Relaxed surfaces of Y2MoO6 (C2/c)

Miller indices refer to the conventional cell with roughly a = 16.4 Å, b = 11.0 Å, c = 5.4 Å, beta = 108.5°. A slab's termination, or an adsorbate's site, needn't be the most stable one. Unless it was free, the lattice is the bulk crystal's, which may come from another functional.

A (110) slab (8 Mo, 48 O and 16 Y atoms), relaxed in r2SCAN+U:
72
Lattice="5.3521 0 0 2.5768 9.527 0 0 0 36.5873" pbc="T T F"
O 3.524 9.475 7.717
O 2.803 1.645 8.881
Mo 1.775 0.198 9.163
O 5.221 8.197 9.503
O 5.723 4.143 10.314
O 0.359 0.447 10.389
Y 4.203 2.234 10.53
Y 6.599 8.234 11.306
O 3.083 0.65 11.351
O 2.017 5.974 11.741
Mo 6.522 4.341 11.848
O 2.689 3.335 11.951
O 5.512 2.519 12.374
Y 1.421 0.691 12.798
O 2.642 8.497 12.924
O 5.281 4.914 13.095
O 5.293 8.114 13.085
Y 3.736 6.634 13.437
Y 4.256 2.906 14.194
O 2.771 1.321 14.436
O 2.659 4.727 14.372
O 5.425 1.072 14.782
Y 6.62 8.878 14.764
O 2.612 7.078 15.302
O 5.377 6.37 15.401
Mo 1.448 5.281 15.634
O 5.975 3.687 15.693
Y 1.53 1.413 16.331
O 5.166 8.945 16.538
O 3.313 3.038 16.648
Y 3.917 7.214 17.099
O 7.754 9.093 17.247
O 2.091 5.493 17.288
O 4.767 5.118 17.888
O 5.367 2.145 18.083
Mo 4.131 3.473 18.177
Mo 6.375 9.197 18.41
O 2.562 0.998 18.504
O 5.738 7.552 18.7
O 2.752 3.576 19.341
O 3.063 7.177 19.3
Y 6.589 5.456 19.488
O 4.616 0.105 19.94
O 5.339 3.725 20.05
Y 1.047 1.73 20.256
O 4.531 8.983 20.894
Mo 3.705 7.389 20.953
O 5.128 6.3 21.187
O 2.541 5.592 21.285
O 2.504 2.07 21.805
Y 3.886 3.792 21.823
O 5.158 1.822 22.152
O 2.494 7.943 22.215
Y 3.673 0.237 22.393
Y 6.769 6.036 23.15
O 5.212 4.556 23.503
O 5.225 7.756 23.492
O 2.512 4.172 23.664
Y 1.155 2.451 23.79
O 2.417 0.624 24.213
O 7.816 9.335 24.636
Mo 3.984 8.329 24.739
O 3.137 6.696 24.846
O 4.846 2.493 25.237
Y 3.906 4.436 25.281
Y 3.726 0.909 26.057
O 2.218 2.696 26.198
O 4.783 8.527 26.273
O 5.284 4.473 27.084
Mo 0.802 2.945 27.424
O 5.126 1.497 27.707
O 1.63 3.195 28.87

A (42-1) slab (16 Mo, 96 O and 32 Y atoms), relaxed in r2SCAN+U:
144
Lattice="9.923 0 0 -3.1354 15.0463 0 0 0 28.2223" pbc="T T F"
O 6.843 1.948 7.65
O 2.238 6.951 8.048
O 4.798 5.002 8.43
O -1.309 13.804 8.517
O 7.599 4.736 8.647
O 5.582 11.395 8.73
O 0.004 9.981 8.751
O 1.106 2.519 8.947
O 8.363 0.03 8.973
O 6.619 7.394 8.951
O 2.795 9.613 9.123
O 2.202 12.198 9.11
Mo 6.955 1.401 9.24
Mo 6.196 5.618 9.248
Y -2.144 11.934 9.306
O 2.789 14.881 9.432
Y 0.6 0.363 9.498
Y 3.222 2.878 9.528
Y 0.68 14.004 9.475
Y -0.291 3.981 9.608
Mo 1.45 10.624 9.623
Mo 2.399 6.772 9.725
Y -1.223 8.217 9.689
Y 5.164 9.513 9.675
Y 4.492 13.096 9.666
O 2.047 4.993 9.901
O 5.555 2.43 10.045
O 4.08 7.384 10.117
O 7.395 9.825 10.144
O 2.853 0.77 10.168
O 8.331 2.326 10.188
O 0.914 7.691 10.296
O -0.084 12.161 10.382
O 6.599 13.226 10.492
O 8.514 6.114 10.708
O 5.842 5.292 10.986
O 4.107 11.038 11.141
O 1.349 10.243 11.393
O 3.251 3.039 11.6
O 0.38 0.561 11.704
O -0.011 4.095 11.738
O 1.44 14.129 11.821
O -1.106 8.59 11.937
O 5.807 8.942 11.869
O 4.191 13.813 11.934
O 2.533 6.63 12.114
O 6.941 1.331 12.327
Y 5.429 3.198 12.283
O -1.984 11.347 12.283
Y 2.572 0.95 12.423
Mo 8.438 5.638 12.449
Mo 7.421 9.643 12.368
Y 4.694 6.847 12.517
Y 0.272 12.126 12.532
Y 9.145 2.162 12.648
Y 6.699 13.561 12.615
Y 2.003 4.511 12.714
Y 1.202 8.249 12.664
Mo 2.899 14.837 12.663
O 7.63 4.056 12.821
Mo 3.897 10.834 12.924
O 7.159 6.668 13.147
O 3.405 9.108 13.06
O -1.038 13.852 13.114
O 4.653 1.298 13.315
O 4.294 4.794 13.317
O -0.024 6.27 13.286
O 5.532 11.54 13.312
O 2.512 11.891 13.299
O 1.294 2.365 13.549
O 0.059 10.158 13.838
O 8.814 0.108 14.102
O 7.2 9.387 14.12
O 2.896 14.383 14.385
O 4.797 7.13 14.673
O 6.114 3.225 14.936
O 1.797 4.701 14.905
O 1.437 8.197 14.907
O 0.444 12.65 14.923
O -2.577 13.001 14.911
O 8.854 2.827 15.075
O 3.994 10.689 15.108
O 2.686 0.387 15.162
Mo -0.941 13.707 15.299
O 8.384 5.439 15.401
Y 4.087 4.984 15.508
Y 4.888 1.246 15.558
Y 6.869 7.333 15.574
Mo 0.057 9.704 15.559
Y 6.179 10.98 15.607
Y 1.396 2.648 15.705
Y 2.684 12.416 15.69
Mo 7.575 3.857 15.773
Y 3.519 8.545 15.799
Y 0.661 6.297 15.939
O -0.85 8.164 15.895
O 4.939 13.194 15.939
Mo 5.457 14.898 15.855
O 3.558 2.865 16.108
O 7.196 0.905 16.285
O -1.236 10.728 16.288
O 0.283 0.553 16.353
O 1.515 10.412 16.401
O 6.102 5.4 16.484
O 5.71 8.933 16.519
O 2.84 6.456 16.622
O 1.606 14.298 16.829
O -1.152 13.503 17.081
O 0.248 4.203 17.236
O 7.5 3.381 17.515
O 6.279 11.315 17.73
O 3.04 12.38 17.841
O 5.176 1.803 17.927
O 7.682 7.169 18.034
O 2.01 2.111 18.106
O 3.238 8.725 18.055
O 5.483 14.716 18.078
O 0.535 7.065 18.177
O 4.043 4.502 18.322
Y 7.314 1.278 18.533
Mo 3.691 2.722 18.498
Y -2.209 15.028 18.548
Y 6.381 5.514 18.615
Y -1.537 11.445 18.556
Mo 1.505 13.917 18.599
Y 2.869 6.617 18.695
Y 5.49 9.132 18.724
Y 2.276 10.537 18.748
O 0.166 9.66 18.79
Y 5.1 12.607 18.917
Mo -0.105 3.877 18.975
Mo -0.865 8.094 18.983
O 0.753 12.343 19.112
O 0.161 14.928 19.099
O 7.65 9.465 19.249
O 9.394 2.101 19.272
O 4.984 6.976 19.275
O -2.627 13.146 19.493
O 2.952 14.56 19.471
O 8.415 4.759 19.576
O 4.265 10.737 19.705
O 1.292 4.492 19.793
O 3.853 2.544 20.174
O -0.753 7.546 20.572

A (221) slab (16 Mo, 96 O and 32 Y atoms), relaxed in r2SCAN+U:
144
Lattice="9.8693 0 0 3.3678 14.996 0 0 0 28.3469" pbc="T T F"
O 8.738 13.845 7.699
O 9.562 3.996 7.807
O 1.628 6.433 8.54
O 7.044 4.219 8.723
O 6.886 1.504 8.771
O 0.619 1.672 8.81
O 11.826 9.305 8.949
O 5.856 10.752 8.923
O 3.009 13.384 8.923
O 6.469 14.354 8.912
O 4.422 3.054 8.992
O 9.21 8.071 9.06
Mo 9.943 3.573 9.392
Mo 8.419 13.983 9.36
Y 8.814 0.377 9.507
Y 2.679 1.424 9.519
Mo 6.162 2.924 9.512
Mo 10.966 7.805 9.477
Y 5.063 12.718 9.504
O 1.877 3.724 9.729
Y 3.467 5.271 9.747
Y 7.742 9.998 9.664
Y 11.51 11.891 9.723
Y 7.365 6.267 9.83
Y 4.388 9.25 9.771
O 10.242 13.798 9.863
O 6.437 8.279 10.016
O 7.894 12.396 10.148
O 4.792 0.594 10.337
O 9.315 5.101 10.324
O 3.29 7.368 10.288
O 5.488 5.257 10.44
O 3.504 11.163 10.364
O 8.801 2.508 10.471
O 9.953 10.319 10.696
O 4.562 14.952 10.847
O 6.25 2.747 11.341
O 10.755 7.427 11.26
O 2.872 2.068 11.745
O 5.411 12.604 11.712
O 8.574 0.051 11.789
O 7.689 10.179 11.831
O 3.15 5.003 11.992
O 7.462 6.56 11.951
O 4.48 9.246 11.988
O 11.564 12.424 11.972
O 9.12 13.865 12.406
O 10.612 3.739 12.494
Y 3.007 7.568 12.521
Mo 9.86 9.899 12.484
Y 3.78 11.245 12.546
Y 7.404 12.272 12.54
Y 4.982 1.191 12.569
Y 9.405 5.837 12.615
Y 6.475 8.425 12.571
Mo 4.836 14.592 12.575
Y 5.841 4.933 12.697
O 11.615 9.667 12.746
Mo 10.871 13.918 12.732
Y 8.623 2.291 12.766
Mo 2.503 3.491 12.768
O 6.583 14.618 12.918
O 9.145 8.442 13.245
O 7.893 4.261 13.258
O 4.917 6.889 13.299
O 0.793 1.03 13.408
O 4.485 3.222 13.432
O 6.977 0.881 13.519
O 9.432 11.318 13.485
O 3.884 13.38 13.552
O 1.586 6.148 13.794
O 5.94 10.829 13.894
O 11.15 13.488 14.453
O 2.267 3.173 14.553
O 6.745 8.44 14.828
O 3.336 10.937 14.795
O 9.238 6.099 14.914
O 3.06 8.291 14.939
O 7.658 12.999 14.861
O 8.806 2.432 15.047
O 4.578 0.879 15.102
O 5.83 5.06 15.089
O 10.507 9.699 15.429
Y 7.881 4.388 15.65
Mo 1.35 5.83 15.579
Y 5.099 7.03 15.581
Mo 6.219 10.399 15.615
O 5.475 14.65 15.601
Y 4.317 3.484 15.731
Y 7.247 0.896 15.776
Y 0.846 1.753 15.825
Y 8.741 8.129 15.778
Mo 2.385 9.725 15.772
Y 9.686 12.045 15.806
Y 3.441 13.072 15.8
O 3.111 5.581 15.853
O 7.971 10.451 15.941
Mo 7.231 14.418 15.863
O 9.243 0.075 16.359
O 6.26 2.761 16.396
O 10.572 4.318 16.355
O 5.526 11.893 16.375
O 9.401 14.138 16.516
O 10.85 7.253 16.602
O 5.149 9.27 16.558
O 11.679 11.713 16.635
O 7.472 6.574 17.006
O 2.967 1.893 17.087
O 2.659 9.365 17.5
O 7.138 13.998 17.651
O 8.235 4.064 17.907
O 4.921 6.813 17.876
O 4.407 4.22 18.023
O 8.93 8.727 18.01
O 3.717 13.154 17.983
O 0.563 1.953 18.059
O 9.196 11.921 18.198
O 7.286 1.042 18.331
Y 6.358 3.054 18.517
O 6.848 10.518 18.484
Y 9.334 0.071 18.576
Y 10.255 4.05 18.6
O 1.976 5.596 18.618
Y 5.58 12.426 18.624
Y 9.349 14.319 18.683
Mo 7.56 6.397 18.835
Y 11.044 7.897 18.828
Y 4.908 8.944 18.84
Y 12.027 11.599 18.843
Mo 2.756 1.516 18.87
Mo 3.779 5.748 18.955
Mo 8.672 10.334 18.987
O 4.513 1.25 19.287
O 1.897 0.016 19.397
O 9.301 6.267 19.355
O 10.621 9.963 19.435
O 4.212 10.933 19.424
O 11.234 13.565 19.424
O 3.234 7.649 19.537
O 6.679 5.102 19.623
O 6.836 7.817 19.576
O 2.225 2.888 19.807
O 4.161 5.325 20.54
O 8.352 10.472 20.648

A (241) slab (20 Mo, 120 O and 40 Y atoms), relaxed in r2SCAN+U:
180
Lattice="9.923 0 0 2.1939 20.8121 0 0 0 29.6261" pbc="T T F"
O 10.12 12.012 7.636
O 8.045 18.277 7.591
O 9.083 14.569 7.741
O 6.89 20.75 7.724
Mo 10.132 13.386 8.616
Mo 7.868 19.714 8.634
O 1.939 13.86 8.744
Y 8.638 16.454 8.846
O 9.412 20.763 8.866
O 6.047 13.169 9.919
O 9.24 18.283 9.94
Y 7.546 2.041 9.961
O 10.15 15.499 9.997
O 4.662 15.558 10.036
Y 2.384 15.699 9.999
O 3.289 20.457 10.002
O 9.405 3.218 10.066
O 6.763 19.281 10.064
Y 11.105 19.544 10.096
O 7.452 9.528 10.219
O 9.417 12.74 10.222
O 5.371 1.679 10.346
O 8.62 6.91 10.287
O 2.628 8.126 10.497
O 7.312 15.861 10.468
O 2.565 17.811 10.487
Mo 5.987 14.66 10.842
Y 0.965 1.614 10.883
O 10.201 9.15 10.898
Y 4.542 18.954 10.86
O 8.739 0.739 10.962
Y 9.877 5.153 11.023
O 2.054 5.571 10.975
Y 7.533 11.741 10.996
O 3.05 2.43 11.071
Mo 8.576 8.5 11.104
Mo 4.481 1.221 11.826
Y 8.311 18.478 11.933
Mo 2.195 7.474 11.985
O 7.522 13.738 12.03
Y 9.582 14.694 12.041
O 3.11 0.001 12.068
Y 3.346 4.347 12.143
O 2.028 15.423 12.08
O 7.239 2.632 12.25
O 4.745 9.122 12.181
O 10.478 19.254 12.223
O 5.822 0.037 12.363
O 5.694 4.95 12.388
O 8.693 10.594 12.355
Y 10.871 10.894 12.357
O 5.113 14.464 12.44
O 6.021 17.683 12.35
O 10.394 6.839 12.508
O 3.312 11.547 12.47
O 1.089 3.602 12.61
O 7.841 7.984 12.731
O 3.64 6.641 12.756
O 8.604 4.755 12.919
O 6.061 11.493 12.913
O 10.85 13.04 12.856
O 9.416 16.813 12.855
Y 11.684 17.505 12.905
O 0.553 1.05 13
O 3.744 18.647 12.951
Y 8.263 0.448 13.083
O 4.564 2.453 13.147
O 2.011 8.947 13.094
Mo 4.596 10.497 13.23
Y 3.016 13.788 13.179
Mo 6.966 4.075 13.299
Y 5.737 7.295 13.375
Mo 5.205 17.276 13.926
Y 6.726 13.774 14.147
O 3.748 16.226 14.131
Y 4.064 20.499 14.128
Mo 0.638 2.895 14.208
O 8.876 14.59 14.333
O 6.042 9.185 14.427
Y 8.126 10.107 14.449
O 7.923 18.723 14.423
O 3.15 4.494 14.469
O 7.033 5.887 14.532
Y 9.269 6.502 14.512
O 10.406 10.887 14.499
O 6.496 16.188 14.485
O 8.929 2.188 14.584
O 4.091 0.234 14.733
O 4.56 12.882 14.77
O 11.766 19.776 14.765
O 2.038 2.043 14.893
O 6.48 3.312 14.861
O 3.763 10.206 14.856
O 7.123 0.088 15.042
O 1.827 6.9 15.141
O 7.84 12.202 15.127
Y 8.977 16.587 15.114
O 11.213 17.202 15.094
O 10.323 4.366 15.203
Y 10.12 12.981 15.178
O 2.281 13.904 15.2
O 5.173 18.595 15.157
O 9.37 8.498 15.293
Mo 7.685 20.193 15.418
Y 4.26 2.589 15.498
O 4.575 6.862 15.495
Y 1.598 9.314 15.479
Mo 3.118 5.812 15.7
Y 2.586 15.793 16.251
Mo 11.28 19.014 16.327
Y 5.307 9.3 16.447
Mo 3.727 12.591 16.396
Y 7.789 1.828 16.543
O 6.312 14.141 16.532
O 3.759 20.635 16.48
O 5.576 1.226 16.627
O 4.579 4.441 16.675
Y 6.562 5.583 16.721
O 2.262 11.596 16.713
O 9.642 18.333 16.708
O 8.83 6.275 16.771
O 7.396 10.048 16.77
O 10.405 15.104 16.895
O 4.683 16.448 16.87
O 7.234 19.486 17.016
O 7.852 16.249 17.118
O 3.21 8.624 17.186
O 5.011 11.542 17.156
O 2.63 18.138 17.238
O 0.307 2.239 17.263
O 2.302 5.405 17.276
Y 7.375 12.194 17.269
O 9.553 12.495 17.271
O 7.768 3.835 17.403
O 3.578 13.966 17.445
O 11.008 20.456 17.376
O 6.295 7.665 17.546
Y 4.977 18.741 17.484
O 3.019 2.275 17.558
Y 8.664 8.394 17.585
O 10.724 9.35 17.596
Mo 6.128 15.614 17.641
Y 9.935 4.611 17.693
Mo 1.649 1.055 17.8
Mo 9.67 14.588 18.522
Y 10.713 11.347 18.63
Y 8.369 17.935 18.603
O 5.273 20.658 18.555
Y 5.164 0.662 18.743
O 7.313 1.537 18.664
O 8.045 13.938 18.728
O 6.269 17.517 18.651
Y 3.781 4.134 18.766
Mo 2.336 8.428 18.785
O 5.758 5.278 19.139
O 5.695 14.962 19.129
O 1.011 7.227 19.158
O 0.758 0.598 19.28
O 9.627 16.178 19.339
O 8.829 10.349 19.405
O 10.794 13.561 19.407
Y 7.141 3.544 19.53
O 5.034 2.632 19.624
O 1.56 3.807 19.562
Y 5.939 7.389 19.627
O 3.661 7.53 19.59
O 8.096 7.589 19.629
O 8.841 19.87 19.56
Y 8.506 0.235 19.665
O 9.006 4.805 19.686
O 2.276 9.92 19.707
O 8.834 2.326 20.76
Y 9.608 6.634 20.78
O 6.384 9.229 20.882
Mo 0.455 3.374 20.993
Mo 8.114 9.703 21.01
O 1.434 2.339 21.902
O 9.163 8.519 21.885
O 10.201 4.812 22.035
O 8.126 11.077 21.99
